Relaxed point defects in InAlN2 (Pna21)

Each is one defect in a periodic cell, named by the atoms that it adds and removes. Nearby atoms may have rearranged, and its site needn't be the most stable one. Unless it was free, the lattice is the bulk crystal's, which may come from another functional.

One interstitial N atom (Al16In16N33, charge -3), loosely relaxed in r2SCAN:
65
Lattice="-5.7141 -6.6458 5.3598 5.7141 -6.6458 5.3598 -5.7141 6.6458 5.3598" pbc="T T T"
N -2.169 2.36 2.194
In -0.38 -0.834 2.647
In 2.216 -2.691 2.745
N -0.33 -3.973 4.471
N -3.07 0.716 4.635
N -3.435 -2.329 4.831
N -0.552 -0.988 4.841
In -5.179 -5.844 5.31
Al -5.27 -2.472 5.331
Al 0.435 -2.526 5.35
In -5.142 0.815 5.259
Al -5.264 4.127 5.312
In 3.389 -4.18 5.393
Al -2.379 -0.839 5.372
In -2.3 2.59 5.361
In 0.433 -5.817 5.466
In -2.323 -4.153 5.464
N -1.461 -5.738 6.63
N 0.301 -2.72 7.211
N -5.425 -2.586 7.206
N -2.516 -0.639 7.24
N -5.446 3.943 7.175
N 3.324 -7.33 7.293
N -2.754 -7.616 7.37
N -5.049 -5.647 7.48
N -5.132 0.957 7.479
N -2.259 2.298 7.532
N 0.857 -5.682 7.679
Al -3.122 -5.791 7.917
Al -0.548 -4.336 7.906
N -2.465 -3.961 7.884
In 2.358 -9.146 7.987
In -0.601 -7.404 7.953
Al -6.068 -4.14 8.028
In -0.532 -0.894 7.997
In -6.32 -0.798 8.018
Al -3.313 0.835 8.048
Al -6.213 2.452 7.984
Al 2.593 -5.817 8.12
In -3.528 -2.277 8.149
N -8.96 0.702 9.841
N -0.341 -10.655 9.922
N -3.162 -6 9.87
N -5.993 -4.013 9.92
N -0.301 -4.043 9.859
N -3.223 0.686 9.942
N -6.3 -1.042 10.141
N -0.59 -7.624 10.17
N -9.15 -2.291 10.193
N -0.607 -0.997 10.18
N -3.446 -9.05 10.264
N -3.477 -2.267 10.346
In -2.331 -4.122 10.531
Al -2.417 -7.504 10.679
In -5.141 -5.835 10.673
Al -5.287 -2.478 10.752
Al -2.409 -0.801 10.773
Al -8.047 -0.634 10.889
N -2.581 -7.349 12.559
N -5.401 -2.636 12.628
N -2.309 -4.326 12.785
N -5.165 -5.687 12.855
In -3.415 -9.186 13.392
Al -3.335 -5.814 13.351
Al -6.165 -4.165 13.403

One interstitial N atom (Al16In16N33, charge +2, atomic moments summing to 0.7 μB), loosely relaxed in r2SCAN:
65
Lattice="-5.7141 -6.6458 5.3598 5.7141 -6.6458 5.3598 -5.7141 6.6458 5.3598" pbc="T T T"
N -2.233 2.322 2.167
In -0.521 -0.898 2.699
N -0.294 -4.039 4.559
N -3.156 0.666 4.568
N -3.473 -2.315 4.791
In -2.366 -4.102 4.879
N -0.58 -1.023 4.87
In 0.558 -5.856 5.349
Al -5.288 -2.502 5.346
In -2.321 2.486 5.347
In -5.194 -5.847 5.357
In 3.398 -4.171 5.352
Al 0.465 -2.517 5.376
Al -2.397 -0.853 5.351
In -5.142 0.752 5.374
Al -5.233 4.157 5.388
N -2.516 -7.375 7.245
N 3.244 -7.355 7.229
N -2.784 -4.19 7.216
N -5.42 -2.636 7.24
N -2.479 -0.675 7.235
N 0.396 -2.67 7.263
N -5.338 3.983 7.254
N -5.154 -5.733 7.546
N 0.697 -5.742 7.53
N -5.081 0.945 7.532
N -2.229 2.329 7.521
N -7.959 2.329 7.572
N -1.854 -4.67 7.814
In 2.306 -9.111 7.941
In -3.347 -9.211 8.041
In -0.514 -7.49 8.038
Al 2.507 -5.852 8.047
In -0.487 -0.861 8.042
In -6.28 -0.787 8.041
Al -3.252 0.853 8.046
Al -6.087 2.461 8.016
Al -3.438 -6.057 8.121
Al -6.142 -4.188 8.053
In -3.574 -2.201 8.114
Al -0.035 -4.192 8.168
N -0.317 -10.678 9.933
N -3.214 -5.985 9.95
N -6.035 -4.027 9.924
N -8.914 0.641 9.906
N -3.165 0.654 9.918
N -0.268 -4.042 9.984
N -3.435 -9.022 10.21
N -0.595 -7.637 10.204
N -9.139 -2.363 10.204
N -3.43 -2.378 10.223
N -6.294 -0.988 10.214
N -0.567 -1.011 10.209
Al -2.414 -7.514 10.719
In -5.225 -5.846 10.73
In -2.303 -4.182 10.723
Al -5.293 -2.516 10.73
Al -8.12 -0.862 10.724
Al -2.375 -0.846 10.723
N -2.519 -7.34 12.588
N -5.39 -2.659 12.597
N -5.121 -5.697 12.887
In -3.292 -9.15 13.393
Al -3.316 -5.851 13.37
Al -6.132 -4.184 13.412

One interstitial N atom (Al16In16N33, charge -2, atomic moments summing to 0.7 μB), loosely relaxed in r2SCAN:
65
Lattice="-5.7141 -6.6458 5.3598 5.7141 -6.6458 5.3598 -5.7141 6.6458 5.3598" pbc="T T T"
N -2.201 2.33 2.181
In -0.408 -0.825 2.658
N -0.281 -3.982 4.428
N -3.098 0.677 4.601
N -3.444 -2.344 4.807
N -0.561 -1.001 4.839
In -2.333 -4.162 5.146
In -5.176 -5.853 5.324
Al -5.276 -2.494 5.337
Al 0.445 -2.528 5.342
In -5.139 0.774 5.295
Al -5.255 4.126 5.327
In 3.391 -4.192 5.371
Al -2.381 -0.856 5.361
In -2.315 2.522 5.358
In 0.419 -5.773 5.463
N -1.635 -5.243 6.748
N 0.315 -2.704 7.217
N -5.428 -2.595 7.219
N -2.51 -0.645 7.231
N -5.379 3.988 7.193
N -2.614 -7.514 7.289
N 3.309 -7.331 7.275
N -5.044 -5.644 7.493
N -5.116 0.943 7.484
N -2.258 2.309 7.534
N 0.766 -5.729 7.64
In 2.349 -9.141 7.928
Al -6.153 2.466 7.944
In -0.571 -7.43 7.985
Al -3.14 -5.757 7.967
Al -0.522 -4.252 7.997
Al -6.094 -4.15 8.031
In -0.522 -0.879 8
In -6.298 -0.793 8.047
In -3.417 -9.248 8.076
Al 2.537 -5.84 8.092
In -3.516 -2.292 8.12
Al -3.306 0.836 8.054
N -2.438 -3.978 8.289
N -8.964 0.621 9.806
N -0.329 -10.677 9.923
N -3.189 -6.069 9.905
N -0.229 -4.065 9.927
N -6.021 -3.998 9.918
N -3.236 0.683 9.942
N -3.435 -9.06 10.243
N -0.587 -7.649 10.176
N -9.146 -2.345 10.178
N -6.334 -0.979 10.214
N -0.602 -1.004 10.179
N -3.504 -2.256 10.341
In -2.327 -4.145 10.528
Al -2.41 -7.536 10.702
In -5.155 -5.834 10.664
Al -5.305 -2.468 10.758
Al -8.151 -0.8 10.762
Al -2.416 -0.806 10.755
N -2.548 -7.377 12.572
N -5.406 -2.646 12.63
N -5.153 -5.688 12.841
N -2.279 -4.331 12.805
Al -3.327 -5.843 13.315
In -3.401 -9.199 13.373
Al -6.156 -4.178 13.401

One interstitial Al atom (Al17In16N32, charge +3), loosely relaxed in r2SCAN:
65
Lattice="-5.7141 -6.6458 5.3598 5.7141 -6.6458 5.3598 -5.7141 6.6458 5.3598" pbc="T T T"
In -0.505 -0.85 2.67
N -3.255 0.785 4.539
N -0.318 -4.015 4.594
N -0.647 -1.059 4.92
In -2.385 -4.379 5.029
N -3.322 -2.37 4.962
Al -2.491 -0.677 5.218
In 0.552 -5.862 5.343
In 3.419 -4.159 5.308
Al 0.572 -2.503 5.261
In -5.219 -5.82 5.441
Al -5.244 -2.492 5.395
In -5.231 0.837 5.37
In -2.328 2.528 5.361
Al -5.277 4.142 5.385
Al -1.615 -2.45 6.54
N -2.514 -7.281 7.22
N 0.184 -2.599 7.191
N -2.434 -0.846 7.221
N 3.203 -7.321 7.305
N -5.443 -2.637 7.259
N -5.351 3.993 7.266
N -2.236 -4.106 7.385
N 0.588 -5.666 7.511
N 3.414 -4.284 7.489
N -5.093 0.939 7.541
N -2.239 2.301 7.531
N -5.126 -5.653 7.591
N -7.961 2.325 7.621
In -3.33 -9.146 7.979
In 2.334 -9.134 8.034
In -0.524 -7.453 8.041
Al -3.278 -5.761 8.016
Al 2.402 -5.78 8.019
In -6.3 -0.809 8.024
Al -3.268 0.792 8.036
Al -6.098 2.471 8.05
Al -6.209 -4.156 8.059
Al -0.406 -4.211 8.094
In -0.423 -0.657 8.204
In -3.621 -2.505 8.254
N -0.274 -10.661 9.933
N -3.153 -5.931 9.895
N -6.055 -4.003 9.935
N -0.368 -4.002 9.942
N -9.019 0.533 9.853
N -3.161 0.644 9.913
N -3.382 -8.993 10.152
N -0.548 -7.629 10.21
N -9.188 -2.374 10.186
N -6.323 -0.984 10.201
N -3.469 -2.353 10.336
N -0.596 -0.982 10.287
Al -2.381 -7.478 10.682
In -5.18 -5.828 10.665
Al -8.147 -0.884 10.71
In -2.334 -4.152 10.785
Al -5.316 -2.489 10.784
Al -2.418 -0.838 10.785
N -2.562 -7.352 12.554
N -5.38 -2.614 12.653
N -5.111 -5.625 12.824
Al -3.324 -5.851 13.341
In -3.392 -9.149 13.37
Al -6.132 -4.142 13.41

One interstitial In atom (Al16In17N32, charge +3), loosely relaxed in r2SCAN:
65
Lattice="-5.7141 -6.6458 5.3598 5.7141 -6.6458 5.3598 -5.7141 6.6458 5.3598" pbc="T T T"
N -2.264 2.361 2.138
In -0.491 -0.82 2.683
In -2.514 -4.364 4.503
N -3.228 0.788 4.546
N -0.366 -3.961 4.604
N -3.382 -2.337 4.82
N -0.603 -1.008 4.89
In 3.425 -4.164 5.328
Al 0.621 -2.45 5.291
Al -2.455 -0.661 5.253
In -5.222 -5.843 5.433
In 0.516 -5.819 5.374
Al -5.252 -2.49 5.376
In -5.189 0.805 5.408
In -2.318 2.528 5.381
Al -5.26 4.162 5.409
In -1.69 -2.76 6.383
N -2.521 -7.278 7.23
N 0.314 -2.634 7.245
N -2.498 -0.778 7.231
N 3.237 -7.275 7.291
N -5.396 -2.625 7.253
N -5.348 4.03 7.281
N 0.604 -5.665 7.54
N -2.249 2.306 7.545
N -5.113 -5.649 7.579
N -5.104 0.961 7.571
N -7.987 2.31 7.608
N -2.249 -4.205 7.788
In 2.288 -9.06 7.86
In -3.319 -9.141 7.973
Al 2.424 -5.765 8.032
Al -6.176 -4.148 8.044
In -6.28 -0.808 8.033
Al -6.08 2.501 8.014
In -0.541 -7.43 8.054
Al -3.287 -5.784 8.065
In -0.463 -0.719 8.143
Al -3.284 0.815 8.064
Al -0.354 -4.218 8.21
In -3.61 -2.456 8.33
N -9.063 0.458 9.781
N -0.269 -10.673 9.939
N -3.184 -5.977 9.949
N -6.051 -3.972 9.92
N -3.195 0.666 9.937
N -0.304 -4.021 10.044
N -3.354 -9.012 10.136
N -0.546 -7.624 10.215
N -9.166 -2.372 10.227
N -6.323 -0.951 10.206
N -0.605 -0.993 10.255
N -3.476 -2.336 10.423
Al -2.372 -7.504 10.687
In -5.199 -5.793 10.662
In -2.323 -4.169 10.699
Al -8.141 -0.869 10.726
Al -5.347 -2.465 10.788
Al -2.408 -0.804 10.783
N -2.527 -7.405 12.546
N -5.445 -2.612 12.647
N -5.148 -5.643 12.813
Al -3.372 -5.939 13.242
In -3.344 -9.169 13.423
Al -6.148 -4.156 13.421

One interstitial In atom (Al16In17N32, charge +1), loosely relaxed in r2SCAN:
65
Lattice="-5.7141 -6.6458 5.3598 5.7141 -6.6458 5.3598 -5.7141 6.6458 5.3598" pbc="T T T"
N -2.281 2.353 2.16
In -0.563 -0.824 2.698
N -0.158 -3.962 4.375
In -2.382 -4.004 4.536
N -3.172 0.688 4.555
N -3.543 -2.244 4.652
N -0.631 -1.032 4.859
In 0.603 -5.831 5.176
Al -5.286 -2.509 5.338
Al -2.446 -0.858 5.327
In -5.192 -5.831 5.37
In 3.394 -4.158 5.352
Al 0.441 -2.513 5.369
In -5.147 0.737 5.365
In -2.359 2.5 5.354
Al -5.237 4.209 5.412
In -1.662 -5.27 6.557
N 3.197 -7.249 7.203
N -5.362 -2.663 7.221
N -2.533 -0.72 7.214
N -5.337 4.095 7.248
N -2.545 -7.227 7.265
N 0.316 -2.664 7.284
N -5.094 0.928 7.505
N -2.284 2.35 7.522
N -5.159 -5.673 7.563
N 0.522 -5.65 7.58
N -7.987 2.356 7.567
In 2.25 -9.038 7.762
Al -6.048 2.5 7.899
Al 2.408 -5.782 8.047
Al -6.177 -4.155 8.038
In -6.233 -0.847 8.005
In -0.543 -0.829 8.037
Al -3.274 0.817 8.004
In -3.386 -9.157 8.079
In -0.517 -7.55 8.112
In -3.402 -2.49 8.061
Al -3.472 -5.854 8.333
N -2.286 -4.295 8.294
Al -0.33 -4.048 8.355
N -9.03 0.574 9.788
N -0.337 -10.671 9.923
N -6.083 -4.007 9.908
N -3.132 0.677 9.876
N -3.329 -6.065 10.138
N -3.438 -9.024 10.241
N -0.631 -7.646 10.24
N -0.229 -4.025 10.169
N -9.159 -2.368 10.205
N -6.328 -0.98 10.179
N -0.595 -0.994 10.201
N -3.494 -2.31 10.29
In -2.356 -4.173 10.623
Al -8.177 -0.872 10.638
In -5.338 -5.839 10.749
Al -5.332 -2.493 10.697
Al -2.399 -0.825 10.702
Al -2.442 -7.539 10.782
N -2.502 -7.381 12.623
N -5.477 -2.663 12.568
N -5.182 -5.677 12.87
Al -3.363 -5.886 13.3
In -3.375 -9.155 13.391
Al -6.182 -4.183 13.412

One interstitial In atom (Al16In17N32, charge +2, atomic moments summing to 0.8 μB), loosely relaxed in r2SCAN:
65
Lattice="-5.7141 -6.6458 5.3598 5.7141 -6.6458 5.3598 -5.7141 6.6458 5.3598" pbc="T T T"
N -2.282 2.356 2.158
In -0.556 -0.822 2.701
N -0.242 -4.024 4.495
In -2.462 -3.924 4.527
N -3.203 0.705 4.545
N -3.575 -2.188 4.653
N -0.636 -1.03 4.86
In 0.693 -5.903 5.154
Al -2.449 -0.824 5.326
In -2.35 2.49 5.348
In -5.2 -5.829 5.383
In 3.409 -4.136 5.355
Al -5.305 -2.491 5.354
Al 0.427 -2.51 5.395
In -5.165 0.757 5.389
Al -5.254 4.181 5.43
In -1.595 -5.343 6.432
N -2.527 -7.23 7.245
N 3.203 -7.239 7.193
N -5.368 -2.662 7.232
N -2.525 -0.711 7.21
N 0.315 -2.661 7.293
N -5.35 4.056 7.284
N 0.497 -5.66 7.53
N -5.095 0.936 7.546
N -2.272 2.356 7.514
N -5.155 -5.678 7.563
N -7.997 2.368 7.603
In 2.241 -9.009 7.741
Al 2.398 -5.774 8.035
Al -6.175 -4.162 8.043
In -3.396 -2.487 8.033
In -6.243 -0.854 8.004
In -0.54 -0.831 8.045
Al -3.255 0.824 7.994
Al -6.075 2.482 7.96
In -3.377 -9.16 8.069
In -0.518 -7.559 8.138
N -2.273 -4.31 8.116
Al -3.447 -5.841 8.285
Al -0.356 -4.059 8.319
N -0.321 -10.663 9.926
N -6.077 -4.02 9.913
N -8.964 0.615 9.875
N -3.071 0.681 9.862
N -3.307 -6.03 10.104
N -0.28 -4.029 10.141
N -3.461 -9.017 10.233
N -9.181 -2.391 10.208
N -6.333 -0.982 10.19
N -0.568 -0.998 10.212
N -0.648 -7.632 10.261
N -3.479 -2.317 10.268
In -2.367 -4.168 10.639
Al -5.328 -2.507 10.695
Al -8.184 -0.931 10.653
Al -2.367 -0.832 10.696
Al -2.461 -7.522 10.785
In -5.314 -5.845 10.759
N -2.521 -7.372 12.639
N -5.475 -2.66 12.565
N -5.159 -5.684 12.899
Al -3.345 -5.875 13.339
In -3.385 -9.164 13.392
Al -6.172 -4.183 13.414

N in place of one Al atom (Al15In16N33, charge +2), loosely relaxed in r2SCAN:
64
Lattice="-5.7141 -6.6458 5.3598 5.7141 -6.6458 5.3598 -5.7141 6.6458 5.3598" pbc="T T T"
N -2.265 2.345 2.152
In -0.541 -0.835 2.679
N -0.405 -3.998 4.588
N -3.194 0.715 4.569
N -3.804 -2.356 4.938
N -0.68 -0.999 4.867
In 0.511 -5.813 5.347
In -5.16 -5.821 5.375
In -2.392 -4.175 5.372
In 3.375 -4.096 5.361
N -5.297 -2.503 5.369
Al 0.393 -2.494 5.387
Al -2.5 -0.781 5.413
In -5.158 0.831 5.374
In -2.284 2.519 5.353
Al -5.276 4.159 5.378
N -5.378 -2.642 6.907
N -2.471 -7.339 7.254
N 3.171 -7.348 7.263
N 0.327 -2.633 7.271
N -2.546 -0.667 7.269
N -5.386 4.012 7.258
N -5.097 -5.692 7.534
N 0.582 -5.676 7.545
N -2.278 -4.297 7.533
N -5.113 1 7.541
N -8 2.363 7.548
N -2.217 2.367 7.58
Al -6.159 -4.202 7.948
In -3.39 -9.136 8.016
In 2.294 -9.149 8.025
In -0.482 -7.494 8.029
Al 2.414 -5.808 8.041
In -3.371 -2.5 7.983
In -6.223 -0.803 7.971
In -0.528 -0.807 8.03
Al -3.264 -5.834 8.054
Al -0.445 -4.159 8.056
Al -3.283 0.864 8.071
Al -6.171 2.504 8.057
N -6.001 -3.983 9.83
N -3.116 -6.02 9.944
N -0.343 -4.026 9.946
N -8.913 0.669 9.928
N -3.169 0.728 9.954
N -0.197 -10.372 10.06
N -6.291 -0.978 10.141
N -3.491 -9.004 10.203
N -9.155 -2.356 10.235
N -3.441 -2.33 10.153
N -0.587 -0.945 10.215
N -0.425 -7.893 10.305
In -5.183 -5.832 10.692
In -2.344 -4.137 10.714
Al -5.254 -2.468 10.668
Al -8.111 -0.847 10.718
Al -2.419 -0.821 10.725
Al -2.434 -7.572 10.772
N -5.367 -2.617 12.545
N -2.518 -7.344 12.621
N -5.129 -5.632 12.919
In -3.394 -9.157 13.422
Al -3.294 -5.811 13.408
Al -6.107 -4.077 13.391

N in place of one Al atom (Al15In16N33, charge -2), loosely relaxed in r2SCAN:
64
Lattice="-5.7141 -6.6458 5.3598 5.7141 -6.6458 5.3598 -5.7141 6.6458 5.3598" pbc="T T T"
N -2.348 2.352 2.206
In -0.609 -0.895 2.764
N -0.321 -3.983 4.583
N -3.176 0.752 4.58
N -3.038 -2.234 4.697
N -0.5 -0.876 4.926
In 0.49 -5.811 5.342
In -5.15 -6.013 5.413
In -2.394 -4.078 5.359
In 3.305 -4.089 5.411
Al 0.422 -2.458 5.392
Al -2.342 -0.744 5.367
In -5.204 0.77 5.368
In -2.347 2.552 5.373
Al -5.297 4.137 5.383
N -5.085 -3.64 5.49
N -5.339 -3.342 6.716
N 3.166 -7.284 7.224
N -2.496 -0.599 7.245
N -2.555 -7.296 7.262
N 0.333 -2.628 7.271
N -5.395 4.024 7.264
N 0.56 -5.648 7.525
N -5.097 1.058 7.533
N -7.972 2.355 7.506
N -5.175 -5.81 7.58
N -2.325 -4.24 7.556
N -2.24 2.401 7.569
In -3.585 -2.386 7.902
In -6.107 -0.924 7.925
In 2.316 -9.124 8.05
Al -6.251 -4.315 8.027
In -0.536 -0.812 8.024
In -3.399 -9.1 8.058
In -0.541 -7.463 8.088
Al -3.322 -5.781 8.073
Al 2.36 -5.803 8.061
Al -0.478 -4.144 8.054
Al -3.301 0.888 8.057
Al -6.159 2.499 8.061
N -3.241 -5.89 9.947
N -0.324 -3.998 9.927
N -6.068 -3.95 9.863
N -8.904 0.691 9.94
N -3.198 0.725 9.936
N -0.42 -10.738 10.004
N -3.476 -8.94 10.234
N -0.714 -7.457 10.169
N -9.185 -2.303 10.245
N -3.47 -2.317 10.175
N -0.633 -1.024 10.197
N -6.332 -0.936 10.249
Al -2.435 -7.408 10.735
In -5.177 -5.729 10.75
In -2.329 -4.095 10.678
Al -5.288 -2.431 10.698
Al -2.455 -0.815 10.713
Al -8.117 -0.803 10.751
N -2.511 -7.308 12.63
N -5.384 -2.633 12.593
N -5.111 -5.64 12.937
In -3.379 -9.095 13.424
Al -3.263 -5.791 13.419
Al -6.127 -4.124 13.424

N in place of one Al atom (Al15In16N33, charge +1, atomic moments summing to 0.7 μB), loosely relaxed in r2SCAN:
64
Lattice="-5.7141 -6.6458 5.3598 5.7141 -6.6458 5.3598 -5.7141 6.6458 5.3598" pbc="T T T"
N -2.305 2.34 2.177
In -0.544 -0.859 2.7
N -0.297 -4.018 4.56
N -3.166 0.703 4.571
N -3.244 -2.369 4.812
N -0.557 -0.935 4.879
In 0.527 -5.842 5.337
In -2.297 -4.168 5.346
In -5.172 0.808 5.332
In -5.155 -5.879 5.403
In 3.291 -4.129 5.395
Al 0.426 -2.482 5.372
Al -2.39 -0.816 5.361
In -2.325 2.518 5.371
Al -5.278 4.152 5.372
N -5.47 -2.773 5.561
N -5.492 -2.811 6.906
N -2.508 -7.319 7.234
N 3.191 -7.335 7.231
N -2.524 -0.659 7.241
N 0.321 -2.631 7.253
N -5.371 4.003 7.251
N -5.126 -5.709 7.546
N 0.589 -5.668 7.516
N -2.282 -4.302 7.535
N -5.092 0.973 7.517
N -7.964 2.334 7.508
N -2.217 2.381 7.598
In -3.357 -2.49 7.942
In -6.247 -0.792 7.938
In -3.382 -9.116 8.033
Al 2.403 -5.831 8.046
Al -6.215 -4.267 8.015
Al -0.44 -4.159 8.048
In -0.52 -0.807 8.031
Al -6.142 2.483 8.039
In 2.347 -9.15 8.06
In -0.515 -7.464 8.063
Al -3.294 -5.819 8.061
Al -3.273 0.857 8.054
N -3.236 -5.939 9.943
N -6.053 -3.967 9.867
N -0.326 -4.002 9.924
N -8.91 0.683 9.933
N -3.164 0.698 9.929
N -3.459 -2.331 10.127
N -6.304 -0.982 10.124
N -0.258 -10.454 10.187
N -3.464 -8.985 10.213
N -0.707 -7.494 10.191
N -9.164 -2.345 10.232
N -0.587 -0.969 10.207
Al -2.485 -7.459 10.738
In -5.208 -5.771 10.738
In -2.328 -4.134 10.691
Al -5.266 -2.465 10.687
Al -8.122 -0.839 10.714
Al -2.415 -0.835 10.713
N -2.553 -7.345 12.624
N -5.355 -2.603 12.584
N -5.135 -5.611 12.971
In -3.409 -9.151 13.425
Al -3.29 -5.793 13.417
Al -6.112 -4.063 13.423

N in place of one Al atom (Al15In16N33, charge -1, atomic moments summing to 0.7 μB), loosely relaxed in r2SCAN:
64
Lattice="-5.7141 -6.6458 5.3598 5.7141 -6.6458 5.3598 -5.7141 6.6458 5.3598" pbc="T T T"
N -2.317 2.344 2.198
In -0.577 -0.883 2.737
N -0.323 -4.015 4.563
N -3.164 0.74 4.571
N -3.131 -2.275 4.699
N -0.53 -0.901 4.913
In 0.487 -5.853 5.309
In -2.389 -4.096 5.33
In -5.182 0.827 5.32
In -5.167 -5.912 5.398
In 3.306 -4.075 5.404
Al 0.413 -2.479 5.368
Al -2.374 -0.785 5.35
In -2.334 2.533 5.401
Al -5.291 4.157 5.371
N -5.069 -3.467 5.756
N -5.433 -2.917 7.015
N -2.496 -7.316 7.226
N 3.189 -7.307 7.211
N 0.317 -2.637 7.247
N -2.538 -0.661 7.245
N -5.389 3.993 7.251
N 0.575 -5.678 7.503
N -2.288 -4.306 7.523
N -5.104 0.973 7.519
N -7.974 2.327 7.48
N -5.162 -5.767 7.563
N -2.224 2.378 7.616
In -6.249 -0.883 7.744
In -3.415 -2.51 7.937
In -3.39 -9.106 8.03
In 2.342 -9.136 8.029
Al -3.316 -5.819 8.04
Al 2.388 -5.82 8.041
Al -0.456 -4.166 8.026
In -0.535 -0.814 8.017
Al -6.16 2.465 8.046
Al -6.221 -4.294 8.068
Al -3.292 0.854 8.066
In -0.52 -7.471 8.16
N -3.273 -5.895 9.921
N -6.07 -3.977 9.91
N -0.326 -3.976 9.9
N -8.911 0.689 9.934
N -3.184 0.723 9.939
N -3.472 -2.32 10.144
N -6.312 -1 10.057
N -0.345 -10.578 10.167
N -3.491 -8.946 10.197
N -9.174 -2.329 10.24
N -0.611 -0.993 10.19
N -0.726 -7.424 10.259
Al -2.493 -7.409 10.711
In -2.324 -4.127 10.665
Al -5.288 -2.457 10.696
Al -8.104 -0.824 10.695
Al -2.431 -0.815 10.702
In -5.199 -5.754 10.771
N -2.609 -7.334 12.605
N -5.385 -2.609 12.597
N -5.142 -5.614 12.976
In -3.413 -9.143 13.426
Al -3.294 -5.794 13.421
Al -6.111 -4.075 13.507

N in place of one In atom (Al16In15N33, charge +2), loosely relaxed in r2SCAN:
64
Lattice="-5.7141 -6.6458 5.3598 5.7141 -6.6458 5.3598 -5.7141 6.6458 5.3598" pbc="T T T"
N -2.255 2.338 2.146
In -0.549 -0.903 2.423
N -0.332 -4.04 4.568
N -3.185 0.714 4.585
N -0.553 -0.989 4.678
N -3.716 -5.75 4.827
N -3.43 -2.298 4.828
Al 0.46 -2.495 5.347
Al -2.363 -0.798 5.333
In -5.193 0.78 5.348
Al -5.314 4.108 5.348
In 0.522 -5.846 5.375
In 3.424 -4.274 5.363
In -2.264 -3.984 5.39
Al -5.187 -2.424 5.439
In -2.328 2.516 5.366
N -4.804 -5.215 5.497
N -4.956 -5.395 6.834
N 3.148 -7.313 7.24
N 0.315 -2.628 7.233
N -2.46 -0.679 7.222
N -5.331 3.933 7.24
N -2.553 -7.365 7.285
N -5.35 -2.552 7.278
N 0.589 -5.687 7.544
N -2.25 -4.256 7.515
N -5.11 0.96 7.522
N -8.008 2.33 7.589
N -2.209 2.338 7.619
In 2.325 -9.13 8.012
In -0.529 -7.486 8.027
Al -3.202 -5.787 7.965
Al -6.183 -4.051 7.951
Al -3.279 0.809 8.033
Al -6.153 2.451 8.046
In -3.377 -9.189 8.09
Al 2.416 -5.803 8.066
Al -0.421 -4.159 8.054
In -3.346 -2.442 8.074
In -6.27 -0.776 8.067
In -0.513 -0.836 8.192
N -3.238 -5.986 9.848
N -6.047 -4.042 9.838
N -0.371 -4.088 9.94
N -3.21 0.644 9.913
N 0.058 -10.991 10.172
N -0.618 -7.714 10.204
N -9.2 -2.357 10.18
N -3.533 -2.36 10.238
N -6.445 -0.941 10.247
N -3.389 -9.07 10.262
N -0.675 -1.113 10.287
Al -2.44 -7.493 10.737
In -5.226 -5.865 10.674
In -2.374 -4.157 10.706
Al -5.349 -2.503 10.721
Al -2.44 -0.875 10.717
Al -8.28 -0.861 10.805
N -5.403 -2.682 12.639
N -2.562 -7.28 12.661
N -5.155 -5.728 12.824
In -3.402 -9.152 13.356
Al -3.408 -5.766 13.389
Al -6.082 -4.251 13.392

N in place of one In atom (Al16In15N33, charge -2), loosely relaxed in r2SCAN:
64
Lattice="-5.7141 -6.6458 5.3598 5.7141 -6.6458 5.3598 -5.7141 6.6458 5.3598" pbc="T T T"
N -2.239 2.335 2.146
In -0.479 -0.776 2.457
N -0.35 -4.01 4.583
N -3.167 0.687 4.585
N -5.051 -5.628 4.796
N -0.569 -1.034 4.751
N -3.391 -2.311 4.884
In 3.615 -4.264 5.321
In 0.53 -5.788 5.367
In -2.375 -4.169 5.385
Al -5.177 -2.581 5.381
Al 0.44 -2.484 5.387
Al -2.323 -0.821 5.379
In -5.176 0.704 5.366
In -2.413 2.547 5.396
Al -5.315 4.078 5.362
N -2.582 -7.294 7.245
N 3.153 -7.33 7.249
N -5.356 -2.645 7.258
N 0.325 -2.595 7.28
N -2.439 -0.641 7.265
N -5.335 3.963 7.252
N 0.603 -5.658 7.54
N -5.106 0.957 7.549
N -7.967 2.38 7.52
N -2.25 -4.273 7.579
N -2.241 2.371 7.591
In -0.568 -7.435 8.024
N -5.116 -5.643 8.001
In -3.331 -2.445 8.04
In -3.381 -9.126 8.096
In 2.336 -9.125 8.067
Al -3.291 -5.779 8.112
Al 2.435 -5.807 8.058
Al -6.151 -4.139 8.105
Al -0.42 -4.136 8.075
In -6.229 -0.837 8.065
Al -3.268 0.835 8.059
Al -6.144 2.485 8.059
In -0.425 -0.685 8.259
N 0.03 -10.879 9.842
N -9.326 0.881 9.845
N -3.189 0.674 9.939
N -3.048 -5.973 9.982
N -0.285 -4.152 9.956
N -6.191 -3.892 9.975
N -0.57 -7.771 10.201
N -9.228 -2.299 10.182
N -3.616 -2.343 10.207
N -0.848 -1.371 10.209
N -6.46 -0.86 10.237
N -3.382 -9.073 10.28
In -5.202 -5.821 10.443
In -2.316 -4.07 10.685
Al -5.408 -2.42 10.747
Al -2.503 -0.899 10.729
Al -8.351 -0.709 10.713
Al -2.38 -7.519 10.765
N -2.503 -7.317 12.647
N -5.114 -5.647 12.636
N -5.391 -2.58 12.627
Al -3.359 -5.752 13.273
Al -6.077 -4.188 13.302
In -3.379 -9.163 13.353
